Relaxed surfaces of Pt2Al3 (P-3m1)

Miller indices refer to the conventional cell with roughly a = 4.2 Å, c = 5.2 Å. A slab's termination, or an adsorbate's site, needn't be the most stable one. Unless it was free, the lattice is the bulk crystal's, which may come from another functional.

A (01-11) slab (15 Al and 10 Pt atoms), relaxed in r2SCAN:
25
Lattice="4.211 0 0 -2.1055 6.3421 0 0 0 28.0262" pbc="T T F"
Al 2.106 3.7 7.48
Pt 0 5.045 7.712
Al 0 0.153 7.891
Pt 2.106 1.465 8.547
Al 0 2.89 8.99
Al 0 5.598 10.146
Pt 0 0.705 10.546
Al 2.106 2.144 10.981
Pt 0 3.529 11.539
Al 2.106 5.006 11.98
Al 0 1.298 13.067
Pt 2.106 2.781 13.503
Al 0 4.194 14.013
Pt 2.106 5.607 14.523
Al 2.106 0.748 14.96
Al 2.106 3.382 16.046
Pt 0 4.86 16.487
Al 2.106 6.244 17.046
Pt 2.106 1.341 17.48
Al 0 2.79 17.88
Al 0 5.498 19.036
Pt 0 0.581 19.479
Al 2.106 1.893 20.136
Pt 0 3.343 20.314
Al 2.106 4.689 20.546

A (10-10) slab (12 Al and 8 Pt atoms), relaxed in r2SCAN with the first 7 atoms held:
20
Lattice="4.211 0 0 0 5.1887 0 0 0 27.5918" pbc="T T F"
Pt 0 0.863 11.972
Al 0 3.357 11.972
Al 2.106 1.832 13.188
Pt 2.106 4.326 13.188
Al 0 0 14.404
Pt 2.106 0.863 15.619
Al 2.106 3.357 15.619
Al 0 0.409 7.162
Pt 2.106 0.788 8.264
Al 2.106 3.288 8.45
Pt 0 4.285 9.522
Al 0 1.799 9.608
Al 2.106 5.187 10.731
Pt 0 4.314 16.819
Al 0 1.832 16.885
Al 2.106 5.161 18.015
Pt 0 0.891 19.271
Al 0 3.407 19.348
Al 2.106 1.828 20.255
Pt 2.106 4.318 20.295

A (0001) slab (9 Al and 6 Pt atoms), relaxed in r2SCAN:
15
Lattice="4.211 0 0 -2.1055 3.6469 0 0 0 28.2607" pbc="T T F"
Al 0 2.431 7.203
Pt 2.106 1.216 8.034
Al 0 0 8.849
Pt 0 2.431 9.832
Al 2.106 1.216 10.735
Al 0 2.431 12.302
Pt 2.106 1.216 13.268
Al 0 0 14.13
Pt 0 2.431 14.992
Al 2.106 1.216 15.959
Al 0 2.431 17.525
Pt 2.106 1.216 18.429
Al 0 0 19.412
Pt 0 2.431 20.227
Al 2.106 1.216 21.058

A (11-20) slab (18 Al and 12 Pt atoms), relaxed in r2SCAN:
30
Lattice="5.1887 0 0 0 7.2937 0 0 0 24.7476" pbc="T T F"
Al 0 0 7.102
Pt 4.353 2.412 7.192
Al 1.827 2.508 7.154
Al 3.362 4.785 7.154
Pt 0.835 4.882 7.192
Al 3.366 1.215 9.178
Al 0 3.647 9.21
Al 1.823 6.079 9.178
Pt 0.884 1.194 9.271
Pt 4.305 6.099 9.271
Al 0 0 11.339
Al 1.839 2.427 11.325
Pt 4.325 2.431 11.312
Pt 0.863 4.862 11.312
Al 3.35 4.867 11.325
Pt 0.863 1.215 13.435
Al 3.35 1.22 13.422
Al 0 3.647 13.408
Al 1.839 6.073 13.422
Pt 4.325 6.078 13.435
Al 0 0 15.538
Pt 4.305 2.453 15.476
Pt 0.884 4.841 15.476
Al 1.823 2.432 15.57
Al 3.366 4.862 15.57
Al 3.362 1.139 17.593
Pt 0.835 1.235 17.555
Al 0 3.647 17.646
Pt 4.353 6.059 17.555
Al 1.827 6.155 17.593
